Computed properties of TlAu2PO4 (I-42m)

This crystal was built from KAg2PO4 (I-42m; itself a constructed crystal) by replacing Ag by Au, then replacing K by Tl.

Method
VASP relaxed the cell in r2SCAN, with PBE PAW potentials (O, P, Au, Tl_d), a 520 eV cutoff, Gaussian smearing of 0.1 eV. That geometry also served for the hybrid HSE06 (VASP). A copy was also relaxed with PBEsol (VASP).

Computing times, on virtual CPUs of a shared Intel Xeon server
Method | k-points | One run
r2SCAN (VASP) | 9×9×9 | 5.5 min on 1 CPU
PBEsol (VASP) | 9×9×9 | 2 min on 1 CPU
revTPSS (VASP) | 9×9×9 | 7.7 min on 1 CPU
MVS (VASP) | 9×9×9 | 6 min on 1 CPU
HSE06 (VASP) | 8×8×8 | 47 min on 16 CPUs
HSEsol (VASP) | 5×5×5 | 24 min on 16 CPUs
One run is the wall time to compute the 8-atom cell from scratch, at fixed geometry with those k-points, plus any analysis of its bands, orbitals and charges, which differs between methods. HSE06 (VASP) takes its exact exchange from every second k-point along each axis.

A machine-learned potential finds that this structure, once disturbed, distorts and gains at least 168 meV per atom. Spin-orbit coupling is left out of the properties listed below, though the crystal holds Tl. The formation energy's elemental references include orthorhombic P. Optical values are for the mean permittivity over polarisations, from direct transitions, broadened by 0.1 eV or more, and lack excitons, local fields and phonons. They have a k-mesh of their own (14×14×14), which can leave them a few per cent off. For HSE06 they come from the transitions of r2SCAN, all moved by the difference between the direct gaps, which can jump by a few tenths of an eV where that gap changes its k-point or its bands. The onset of absorption is not the band gap. In tests on known crystals, it was typically 23% too low in PBEsol and 8% too low in r2SCAN, but 9% too high with the hybrid HSE06.

Structure
The crystal is tetragonal (I-42m). Its primitive cell in JSON:
{"lattice_angstrom": [[-2.91, 2.91, 3.5405], [2.91, -2.91, 3.5405], [2.91, 2.91, -3.5405]], "species": ["O", "O", "O", "O", "P", "Tl", "Au", "Au"], "fractional": [[0.5298, 0.5298, 0.3094], [0.4702, 0.7796, 0.0], [0.2204, 0.2204, 0.6906], [0.7796, 0.4702, 0.0], [0.5, 0.5, 0.0], [0.0, 0.0, 0.0], [0.75, 0.25, 0.5], [0.25, 0.75, 0.5]]}

Properties
Method | Band gap (eV) | Formation energy (eV/atom) | Volume per atom (Å³) | Onset of strong absorption (10 per μm), in eV
r2SCAN | 0.85 | −1.057 | 14.99 | 2.22
HSE06 | 1.84 | n/a | n/a | 3.14
PBEsol | 0.51 | −0.928 | 14.61 | 1.87

In r2SCAN the gap is indirect; the valence edge is mainly Au d and O p.

Stability
At 0 K, the machine-learned potential SevenNet-0 finds it unstable, with imaginary vibration at the zone centre (down to 76i cm⁻¹).